Relaxed crystal structures

La12Co6Ag (Im-3), relaxed in r2SCAN:
{"group": "Im-3", "cell": {"a": 10.163}, "sites": [["La", "24g", 0, 0.193, 0.31], ["Co", "12e", 0.1115, 0, 0.5], ["Ag", "2a", 0, 0, 0]]}

La12Co6Ga (Im-3), relaxed in r2SCAN:
{"group": "Im-3", "cell": {"a": 10.136}, "sites": [["La", "24g", 0, 0.19, 0.3077], ["Co", "12e", 0.1118, 0, 0.5], ["Ga", "2a", 0, 0, 0]]}

La12Co6Al (Im-3), relaxed in r2SCAN:
{"group": "Im-3", "cell": {"a": 10.159}, "sites": [["La", "24g", 0, 0.1904, 0.3084], ["Co", "12e", 0.1113, 0, 0.5], ["Al", "2a", 0, 0, 0]]}
